Relaxed surfaces of SnSF (P213)

Miller indices refer to the conventional cell with roughly a = 6.0 Å. A slab's termination, or an adsorbate's site, needn't be the most stable one. Unless it was free, the lattice is the bulk crystal's, which may come from another functional.

A (111) slab (12 F, 12 S and 12 Sn atoms), relaxed in r2SCAN with the first 12 atoms held:
36
Lattice="8.6593 0 0 4.3297 7.4992 0 0 0 23.4867" pbc="T T F"
S 9.061 2.268 10.675
S 6.093 6.017 10.675
S 10.824 6.713 10.675
S 4.33 2.5 11.331
Sn 6.847 3.546 11.579
Sn 10.824 4.157 11.579
Sn 8.306 7.295 11.579
F 8.659 4.999 11.992
Sn 0 0 12.155
F 2.165 0.67 12.812
F 6.996 1.54 12.812
F 3.828 5.289 12.812
S 6.151 1.205 7.381
S 2.298 1.57 7.381
S 4.54 4.724 7.381
S 8.659 4.999 7.653
Sn 8.369 2.367 8.168
Sn 11.084 6.065 8.168
Sn 6.524 6.567 8.168
F 0 0 8.439
Sn 4.33 2.5 8.633
F 3.93 0.216 9.304
F 6.507 3.296 9.304
F 2.552 3.987 9.304
S 10.279 3.52 14.021
S 6.568 4.336 14.021
S 9.131 7.142 14.021
F 4.33 2.5 14.389
S 0 0 14.643
Sn 2.626 0.959 15.072
Sn 6.516 1.795 15.072
Sn 3.847 4.745 15.072
Sn 8.659 4.999 15.285
F 8.275 3.379 16.368
F 10.255 5.477 16.368
F 7.448 6.143 16.368
